Relaxed structures from a DFT study of BCl3 adsorbed on fluorinated monoclinic HfO2(001), with 7.6 bridging F per nm²

They can include metastable forms and reference structures, such as a clean host or a free molecule. Learned potentials proposed many of the starting structures, and made any amorphous part.

A slab (BCl3F16Hf32O56), relaxed in r2SCAN+rVV10 with the first 28 atoms held:
108
Lattice="10.179 0 0 0 10.3684 0 0 0 31" pbc="T T F"
F 4.031 1.17 5
F 9.121 1.17 5
F 4.032 6.354 5
F 9.121 6.354 5
O 4.256 3.743 5.235
O 9.346 3.743 5.235
O 4.256 8.927 5.235
O 9.346 8.927 5.235
F 1.398 0.967 5.609
F 6.487 0.967 5.609
F 1.398 6.151 5.609
F 6.488 6.151 5.609
Hf 3.034 4.912 6.149
Hf 8.123 4.912 6.149
Hf 3.034 10.096 6.149
Hf 8.123 10.096 6.149
Hf 0.001 2.387 6.374
Hf 5.09 2.387 6.374
Hf 0.001 7.572 6.374
Hf 5.09 7.572 6.374
O 1.676 3.53 6.748
O 6.765 3.53 6.748
O 1.676 8.714 6.748
O 6.765 8.714 6.748
O 3.606 1.24 7.465
O 8.695 1.24 7.466
O 3.606 6.424 7.466
O 8.695 6.424 7.465
O 4.037 3.892 7.772
O 9.131 3.891 7.768
O 4.039 9.072 7.761
O 9.127 9.073 7.766
O 0.848 1.603 8.266
O 5.941 1.602 8.265
O 0.853 6.784 8.271
O 5.935 6.787 8.274
Hf 2.456 2.781 8.666
Hf 7.551 2.777 8.663
Hf 2.466 7.956 8.665
Hf 7.55 7.956 8.66
Hf 4.71 0.222 9.105
Hf 9.79 0.226 9.108
Hf 4.706 5.408 9.124
Hf 9.809 5.405 9.119
O 6.366 4.231 9.435
O 1.268 9.4 9.437
O 6.362 9.403 9.441
O 1.286 4.233 9.458
O 3.136 1.321 10.042
O 8.223 1.323 10.054
O 3.127 6.506 10.094
O 8.231 6.509 10.058
O 3.62 3.847 10.347
O 8.714 3.842 10.335
O 3.62 9.014 10.32
O 8.699 9.028 10.337
O 0.391 0.94 10.942
O 5.469 0.929 10.955
O 0.389 6.121 10.98
O 5.47 6.113 10.976
Hf 2.064 10.143 11.249
Hf 7.148 4.938 11.284
Hf 2.068 4.952 11.323
Hf 7.128 10.117 11.286
Hf 4.306 2.414 11.728
Hf 9.388 2.394 11.725
Hf 9.348 7.573 11.725
Hf 4.279 7.571 11.758
O 0.874 3.508 12.082
O 5.961 3.514 12.079
O 5.903 8.719 12.117
O 0.803 8.755 12.111
O 2.724 1.299 12.612
O 7.804 1.272 12.631
O 7.777 6.457 12.645
O 2.668 6.49 12.757
O 8.274 3.936 12.912
O 3.212 3.976 12.943
O 3.144 9.144 12.853
O 8.233 9.108 12.92
O 5.069 1.668 13.65
O 10.145 1.652 13.645
O 10.103 6.884 13.649
O 5.01 6.861 13.694
Hf 1.605 8.004 13.926
Hf 1.685 2.729 13.979
Hf 6.785 2.747 13.992
Hf 6.749 7.938 14.036
Hf 3.738 0.253 14.223
Hf 8.8 0.253 14.257
Hf 8.805 5.44 14.276
Hf 3.746 5.439 14.409
F 0.321 4.225 14.632
F 5.423 4.221 14.643
F 0.325 9.448 14.74
F 5.416 9.433 14.74
O 2.459 1.333 15.143
O 7.567 1.397 15.175
O 7.551 6.58 15.183
O 2.173 6.528 15.296
F 2.844 9.04 15.254
F 2.756 3.872 15.357
F 7.852 3.954 15.377
F 7.865 9.138 15.387
B 2.197 6.458 16.741
Cl 4.249 5.943 16.862
Cl 1.185 5.131 17.443
Cl 1.971 7.976 17.674

A slab (BCl3F16Hf32O56), relaxed in r2SCAN+rVV10 with the first 28 atoms held:
108
Lattice="10.179 0 0 0 10.3684 0 0 0 31" pbc="T T F"
F 4.031 1.17 5
F 9.121 1.17 5
F 4.032 6.354 5
F 9.121 6.354 5
O 4.256 3.743 5.235
O 9.346 3.743 5.235
O 4.256 8.927 5.235
O 9.346 8.927 5.235
F 1.398 0.967 5.609
F 6.487 0.967 5.609
F 1.398 6.151 5.609
F 6.488 6.151 5.609
Hf 3.034 4.912 6.149
Hf 8.123 4.912 6.149
Hf 3.034 10.096 6.149
Hf 8.123 10.096 6.149
Hf 0.001 2.387 6.374
Hf 5.09 2.387 6.374
Hf 0.001 7.572 6.374
Hf 5.09 7.572 6.374
O 1.676 3.53 6.748
O 6.765 3.53 6.748
O 1.676 8.714 6.748
O 6.765 8.714 6.748
O 3.606 1.24 7.465
O 8.695 1.24 7.466
O 3.606 6.424 7.466
O 8.695 6.424 7.465
O 4.043 3.89 7.768
O 9.125 3.892 7.773
O 4.037 9.072 7.766
O 9.129 9.071 7.761
O 0.852 1.602 8.265
O 5.938 1.603 8.265
O 0.845 6.788 8.274
O 5.944 6.783 8.27
Hf 2.463 2.777 8.662
Hf 7.545 2.781 8.666
Hf 2.461 7.955 8.659
Hf 7.556 7.956 8.665
Hf 4.7 0.226 9.108
Hf 9.799 0.222 9.105
Hf 4.722 5.404 9.12
Hf 9.795 5.409 9.123
O 1.277 4.233 9.432
O 1.272 9.402 9.441
O 6.356 9.399 9.437
O 6.376 4.232 9.462
O 8.226 1.322 10.043
O 3.134 1.323 10.053
O 3.143 6.509 10.058
O 8.216 6.507 10.097
O 3.625 3.842 10.334
O 8.71 3.849 10.349
O 3.608 9.028 10.337
O 8.709 9.014 10.319
O 5.482 0.942 10.94
O 0.378 0.928 10.955
O 0.381 6.112 10.975
O 5.48 6.123 10.981
Hf 7.155 10.145 11.247
Hf 2.058 4.935 11.282
Hf 7.16 4.952 11.329
Hf 2.037 10.117 11.285
Hf 4.301 2.394 11.725
Hf 9.395 2.415 11.729
Hf 4.255 7.572 11.722
Hf 9.37 7.569 11.76
O 0.875 3.507 12.073
O 5.962 3.513 12.088
O 0.812 8.721 12.117
O 5.888 8.76 12.111
O 2.717 1.27 12.629
O 7.812 1.299 12.614
O 2.686 6.455 12.642
O 7.757 6.492 12.767
O 3.185 3.933 12.909
O 8.303 3.975 12.948
O 3.142 9.105 12.92
O 8.232 9.145 12.851
O 5.058 1.652 13.645
O 10.161 1.661 13.648
O 5.014 6.882 13.643
O 10.101 6.86 13.688
Hf 6.692 8.005 13.915
Hf 1.697 2.743 13.988
Hf 6.777 2.733 13.981
Hf 1.659 7.938 14.038
Hf 8.827 0.251 14.223
Hf 3.713 0.252 14.256
Hf 3.715 5.438 14.27
Hf 8.845 5.445 14.433
F 0.334 4.212 14.623
F 5.409 4.226 14.643
F 0.322 9.429 14.744
F 5.411 9.443 14.744
O 7.552 1.334 15.145
O 2.482 1.397 15.174
O 2.471 6.584 15.181
O 7.238 6.527 15.31
F 7.925 9.034 15.252
F 7.841 3.875 15.364
F 2.759 3.954 15.373
F 2.773 9.14 15.387
B 7.21 6.476 16.734
Cl 9.428 5.955 16.817
Cl 6.295 5.12 17.47
Cl 7.057 7.975 17.683
